Relaxed structures: P-421m BaTe3(100) on R-3m RbPrSe2(10-11)

4 cells of BaTe3(100) on 4 of RbPrSe2(10-11), with [001] along [1-210]; the film is strained by +0.7% and −1.1% in the plane and +0.2% along its normal. The learned potential PET-MAD placed the film on the substrate, for up to three pairs of terminations. DFT then relaxed up to 6 Å on each side of the interface, with the rest of the substrate held and the rest of the film rigid, and the same atoms of each slab alone.

The interface (24 Ba, 20 Pr, 20 Rb, 40 Se and 72 Te atoms), relaxed in r2SCAN+rVV10:
176
Lattice="-8.7556 0 0 4.3778 -16.0454 0 0 0 57.6" pbc="T T F"
Rb -0.034 -10.836 7.286
Rb -2.223 -2.813 7.286
Se 2.15 -8.507 8.204
Se -2.15 -8.441 8.165
Se -0.039 -0.484 8.204
Se -4.338 -0.418 8.165
Pr -2.205 -15.024 9.293
Pr 2.206 -14.936 9.339
Pr -4.394 -7.002 9.293
Pr 0.017 -6.913 9.339
Se -0.025 -13.004 10.14
Se -2.214 -4.981 10.14
Se -4.351 -13.073 10.197
Se -6.54 -5.05 10.197
Rb -2.228 -10.504 10.982
Rb 2.233 -10.521 10.997
Rb -4.417 -2.481 10.982
Rb 0.044 -2.498 10.997
Se -2.178 -16.007 12.034
Se 2.18 -16.01 12.042
Se -4.367 -7.984 12.034
Se -0.009 -7.987 12.042
Pr -4.378 -14.124 12.985
Pr 0 -14.124 12.985
Pr -6.567 -6.102 12.985
Pr -2.189 -6.102 12.985
Se -2.189 -12.323 13.977
Se 2.189 -12.323 13.977
Se -4.378 -4.3 13.977
Se 0 -4.3 13.977
Rb -4.378 -9.814 14.857
Rb 0 -9.814 14.857
Rb -6.567 -1.792 14.857
Rb -2.189 -1.792 14.857
Se -4.378 -15.329 15.736
Se 0 -15.329 15.736
Se -6.567 -7.306 15.736
Se -2.189 -7.306 15.736
Pr -2.189 -13.527 16.729
Pr 2.189 -13.527 16.729
Pr -4.378 -5.504 16.729
Pr 0 -5.504 16.729
Se -4.378 -11.726 17.721
Se 0 -11.726 17.721
Se -6.567 -3.703 17.721
Se -2.189 -3.703 17.721
Rb -2.189 -9.217 18.601
Rb 2.189 -9.217 18.601
Rb -4.378 -1.194 18.601
Rb 0 -1.194 18.601
Se -2.189 -14.732 19.48
Se 2.189 -14.732 19.48
Se -4.378 -6.709 19.48
Se 0 -6.709 19.48
Pr -4.387 -12.937 20.463
Pr -0.016 -12.947 20.455
Pr -6.555 -4.913 20.461
Pr -2.179 -4.919 20.454
Se -2.202 -11.102 21.492
Se 2.153 -11.108 21.452
Se -4.354 -3.064 21.461
Se 0.016 -3.09 21.455
Rb -4.426 -8.62 22.434
Rb 0.087 -8.613 22.522
Rb -6.659 -0.596 22.509
Rb -2.148 -0.607 22.452
Se -0.063 -14.159 23.192
Se -4.476 -14.11 23.181
Se -6.494 -6.078 23.187
Se -2.114 -6.104 23.187
Pr 2.142 -12.297 24.136
Pr -4.351 -4.283 24.132
Pr -2.251 -12.359 24.153
Pr 0.073 -4.261 24.152
Se -4.493 -10.715 25.366
Se -0.134 -10.725 25.434
Se -6.457 -2.665 25.413
Se -2.076 -2.692 25.39
Rb -2.369 -8.254 25.741
Rb -4.215 -0.226 25.862
Te -3.338 -13.392 27.088
Te 1.1 -13.226 27.108
Te 1.005 -5.447 27.08
Te -3.411 -5.271 27.108
Te 2.753 -15.055 28.54
Te -5.159 -7.057 28.46
Ba -5.461 -11.012 28.585
Te -0.74 -7.04 28.612
Ba -1.145 -3.033 28.596
Te -1.691 -15.029 28.671
Ba -1.11 -11.13 28.728
Ba -5.608 -3.142 28.713
Te -3.391 -8.605 30.058
Te 0.994 -8.647 30.099
Te -3.3 -0.667 30.08
Te -7.682 -0.688 30.172
Te -3.37 -12.694 30.998
Te 1.047 -12.683 31.007
Te -3.315 -4.663 31.021
Te 1.047 -4.681 31.037
Ba -1.178 -15.131 32.583
Ba 3.2 -15.131 32.583
Te -5.043 -11.12 32.583
Te -0.665 -11.12 32.583
Ba -5.556 -7.108 32.583
Ba -1.178 -7.108 32.583
Te -5.043 -3.097 32.583
Te -0.665 -3.097 32.583
Te -3.374 -9.513 34.181
Te 1.003 -9.513 34.181
Te -7.752 -1.491 34.181
Te -3.374 -1.491 34.181
Te -3.357 -13.525 34.977
Te 1.021 -13.525 34.977
Te -3.357 -5.502 34.977
Te 1.021 -5.502 34.977
Te -1.689 -15.131 36.574
Te 2.688 -15.131 36.574
Ba -5.554 -11.12 36.575
Ba -1.176 -11.12 36.575
Te -6.067 -7.109 36.574
Te -1.69 -7.109 36.574
Ba -5.554 -3.097 36.575
Ba -1.176 -3.097 36.575
Te -3.356 -8.714 38.173
Te 1.021 -8.714 38.173
Te -7.734 -0.692 38.173
Te -3.356 -0.692 38.173
Te -3.375 -12.726 38.968
Te 1.003 -12.726 38.968
Te -3.375 -4.703 38.968
Te 1.003 -4.703 38.968
Ba -1.178 -15.131 40.567
Ba 3.2 -15.131 40.567
Te -5.043 -11.12 40.567
Te -0.665 -11.12 40.567
Ba -5.556 -7.108 40.567
Ba -1.178 -7.108 40.567
Te -5.043 -3.097 40.567
Te -0.665 -3.097 40.567
Te -3.374 -9.513 42.165
Te 1.003 -9.513 42.165
Te -7.752 -1.491 42.165
Te -3.374 -1.491 42.165
Te -3.357 -13.525 42.961
Te 1.021 -13.525 42.961
Te -3.357 -5.502 42.961
Te 1.021 -5.502 42.961
Te -1.689 -15.131 44.558
Te 2.688 -15.131 44.558
Ba -5.554 -11.12 44.559
Ba -1.176 -11.12 44.559
Te -6.067 -7.109 44.558
Te -1.69 -7.109 44.558
Ba -5.554 -3.097 44.559
Ba -1.176 -3.097 44.559
Te -3.382 -8.748 46.1
Te 0.996 -8.748 46.1
Te -7.76 -0.725 46.1
Te -3.382 -0.725 46.1
Te -3.403 -12.51 47.185
Te 0.975 -12.51 47.185
Te -3.403 -4.487 47.185
Te 0.975 -4.487 47.185
Ba -1.185 -15.133 48.225
Ba 3.193 -15.133 48.225
Ba -5.563 -7.11 48.225
Ba -1.185 -7.11 48.225
Te -5.109 -10.763 48.799
Te -0.731 -10.763 48.799
Te -5.109 -2.74 48.799
Te -0.731 -2.74 48.799
Te -3.329 -9.127 50.231
Te 1.048 -9.127 50.231
Te -7.707 -1.104 50.231
Te -3.33 -1.104 50.231

The strained slab of P-421m BaTe3(100) alone (24 Ba and 72 Te atoms), relaxed in r2SCAN+rVV10:
96
Lattice="-8.7556 0 0 4.3778 -16.0454 0 0 0 38.4" pbc="T T F"
Te -3.406 -13.16 7.558
Te 0.972 -13.16 7.558
Te -3.406 -5.138 7.558
Te 0.972 -5.138 7.558
Te -1.606 -14.758 9.002
Te 2.772 -14.758 9.002
Te -5.983 -6.735 9.002
Te -1.605 -6.735 9.002
Ba -5.559 -11.114 9.532
Ba -1.182 -11.114 9.532
Ba -5.559 -3.092 9.532
Ba -1.182 -3.092 9.532
Te -3.335 -8.463 10.578
Te 1.043 -8.463 10.578
Te -7.713 -0.44 10.578
Te -3.335 -0.44 10.578
Te -3.36 -12.73 11.677
Te 1.018 -12.73 11.677
Te -3.36 -4.708 11.677
Te 1.018 -4.708 11.677
Ba -1.179 -15.118 13.211
Ba 3.199 -15.118 13.211
Te -5.044 -11.107 13.212
Te -0.667 -11.107 13.212
Ba -5.557 -7.095 13.211
Ba -1.179 -7.095 13.211
Te -5.044 -3.084 13.212
Te -0.667 -3.084 13.212
Te -3.376 -9.501 14.81
Te 1.002 -9.501 14.81
Te -7.754 -1.478 14.81
Te -3.376 -1.478 14.81
Te -3.358 -13.513 15.605
Te 1.02 -13.513 15.605
Te -3.358 -5.49 15.605
Te 1.02 -5.49 15.605
Te -1.691 -15.119 17.203
Te 2.687 -15.119 17.203
Ba -5.555 -11.107 17.204
Ba -1.178 -11.107 17.204
Te -6.069 -7.096 17.203
Te -1.691 -7.096 17.203
Ba -5.556 -3.084 17.204
Ba -1.178 -3.084 17.204
Te -3.358 -8.702 18.802
Te 1.02 -8.702 18.802
Te -7.736 -0.679 18.802
Te -3.358 -0.679 18.802
Te -3.377 -12.713 19.597
Te 1.001 -12.713 19.597
Te -3.377 -4.69 19.597
Te 1.001 -4.69 19.597
Ba -1.179 -15.118 21.195
Ba 3.199 -15.118 21.195
Te -5.044 -11.107 21.196
Te -0.667 -11.107 21.196
Ba -5.557 -7.095 21.195
Ba -1.179 -7.095 21.195
Te -5.044 -3.084 21.196
Te -0.667 -3.084 21.196
Te -3.376 -9.501 22.794
Te 1.002 -9.501 22.794
Te -7.754 -1.478 22.794
Te -3.376 -1.478 22.794
Te -3.358 -13.513 23.59
Te 1.02 -13.513 23.59
Te -3.358 -5.49 23.59
Te 1.02 -5.49 23.59
Te -1.691 -15.119 25.187
Te 2.687 -15.119 25.187
Ba -5.555 -11.107 25.188
Ba -1.178 -11.107 25.188
Te -6.069 -7.096 25.187
Te -1.691 -7.096 25.187
Ba -5.556 -3.084 25.188
Ba -1.178 -3.084 25.188
Te -3.383 -8.735 26.729
Te 0.995 -8.735 26.729
Te -7.761 -0.713 26.729
Te -3.383 -0.713 26.729
Te -3.404 -12.497 27.814
Te 0.974 -12.497 27.814
Te -3.404 -4.475 27.814
Te 0.974 -4.475 27.814
Ba -1.187 -15.12 28.854
Ba 3.191 -15.12 28.854
Ba -5.564 -7.098 28.854
Ba -1.187 -7.098 28.854
Te -5.11 -10.751 29.428
Te -0.733 -10.751 29.428
Te -5.11 -2.728 29.428
Te -0.733 -2.728 29.428
Te -3.331 -9.114 30.86
Te 1.047 -9.114 30.86
Te -7.709 -1.091 30.86
Te -3.331 -1.091 30.86
